Relaxed surfaces of FAl3O4Mg10N18C8H2 (R3m)

Miller indices refer to the conventional cell with roughly a = 3.2 Å, c = 159.6 Å. A slab's termination, or an adsorbate's site, needn't be the most stable one. Unless it was free, the lattice is the bulk crystal's, which may come from another functional.

A (0001) slab (3 Al, 8 C, 1 F, 2 H, 10 Mg, 18 N and 4 O atoms), relaxed in r2SCAN+rVV10:
46
Lattice="3.2162 0 0 -1.6081 2.7853 0 0 0 66.5476" pbc="T T F"
H 0 0 7.16
N 0 0 8.183
Al 0 1.857 8.827
O 0 1.857 10.523
Mg 0 0 11.6
N 1.608 0.928 12.733
C 1.608 0.928 13.955
N 1.608 0.928 15.177
Mg 0 1.857 16.315
N 0 0 17.453
C 0 0 18.675
N 0 0 19.897
Mg 1.608 0.928 21.035
N 0 1.857 22.173
C 0 1.857 23.395
N 0 1.857 24.617
Mg 0 0 25.755
N 1.608 0.928 26.893
C 1.608 0.928 28.115
N 1.608 0.928 29.338
Mg 0 1.857 30.471
O 0 0 31.557
Al 0 0 33.271
F 0 1.857 33.271
O 0 0 34.984
Mg 0 1.857 36.071
N 1.608 0.928 37.204
C 1.608 0.928 38.426
N 1.608 0.928 39.648
Mg 0 0 40.787
N 0 1.857 41.925
C 0 1.857 43.147
N 0 1.857 44.37
Mg 1.608 0.928 45.508
N 0 0 46.646
C 0 0 47.868
N 0 0 49.091
Mg 0 1.857 50.229
N 1.608 0.928 51.367
C 1.608 0.928 52.59
N 1.608 0.928 53.812
Mg 0 0 54.945
O 0 1.857 56.022
Al 0 1.857 57.717
N 0 0 58.361
H 0 0 59.385

A (0001) slab (6 Al, 16 C, 2 F, 4 H, 20 Mg, 36 N and 8 O atoms), relaxed in r2SCAN+rVV10 with the first 48 atoms held:
92
Lattice="3.2162 0 0 -1.6081 2.7853 0 0 0 120.0386" pbc="T T F"
Al 0 0 33.271
F 0 1.857 33.271
O 0 0 34.985
Mg 0 1.857 36.071
N 1.608 0.928 37.204
C 1.608 0.928 38.426
N 1.608 0.928 39.649
Mg 0 0 40.787
N 0 1.857 41.925
C 0 1.857 43.147
N 0 1.857 44.37
Mg 1.608 0.928 45.508
N 0 0 46.646
C 0 0 47.868
N 0 0 49.091
Mg 0 1.857 50.229
N 1.608 0.928 51.367
C 1.608 0.928 52.589
N 1.608 0.928 53.812
Mg 0 0 54.945
O 0 1.857 56.021
Al 0 1.857 57.716
N 0 0 58.363
H 0 0 59.388
H 0 1.857 60.651
N 0 1.857 61.674
Al 1.608 0.928 62.317
O 1.608 0.928 64.013
Mg 0 1.857 65.089
N 0 0 66.222
C 0 0 67.444
N 0 0 68.667
Mg 1.608 0.928 69.805
N 0 1.857 70.943
C 0 1.857 72.165
N 0 1.857 73.388
Mg 0 0 74.526
N 1.608 0.928 75.664
C 1.608 0.928 76.886
N 1.608 0.928 78.109
Mg 0 1.857 79.247
N 0 0 80.385
C 0 0 81.607
N 0 0 82.829
Mg 1.608 0.928 83.963
O 0 1.857 85.049
F 1.608 0.928 86.762
Al 0 1.857 86.762
H 0 0 7.159
N 0 0 8.182
Al 0 1.857 8.826
O 0 1.857 10.522
Mg 0 0 11.598
N 1.608 0.928 12.731
C 1.608 0.928 13.953
N 1.608 0.928 15.176
Mg 0 1.857 16.314
N 0 0 17.452
C 0 0 18.674
N 0 0 19.897
Mg 1.608 0.928 21.035
N 0 1.857 22.173
C 0 1.857 23.395
N 0 1.857 24.618
Mg 0 0 25.756
N 1.608 0.928 26.894
C 1.608 0.928 28.116
N 1.608 0.928 29.338
Mg 0 1.857 30.471
O 0 0 31.558
O 0 1.857 88.476
Mg 1.608 0.928 89.562
N 0 0 90.695
C 0 0 91.917
N 0 0 93.14
Mg 0 1.857 94.278
N 1.608 0.928 95.416
C 1.608 0.928 96.638
N 1.608 0.928 97.861
Mg 0 0 98.999
N 0 1.857 100.137
C 0 1.857 101.359
N 0 1.857 102.582
Mg 1.608 0.928 103.72
N 0 0 104.858
C 0 0 106.08
N 0 0 107.302
Mg 0 1.857 108.435
O 1.608 0.928 109.512
Al 1.608 0.928 111.208
N 0 1.857 111.851
H 0 1.857 112.875
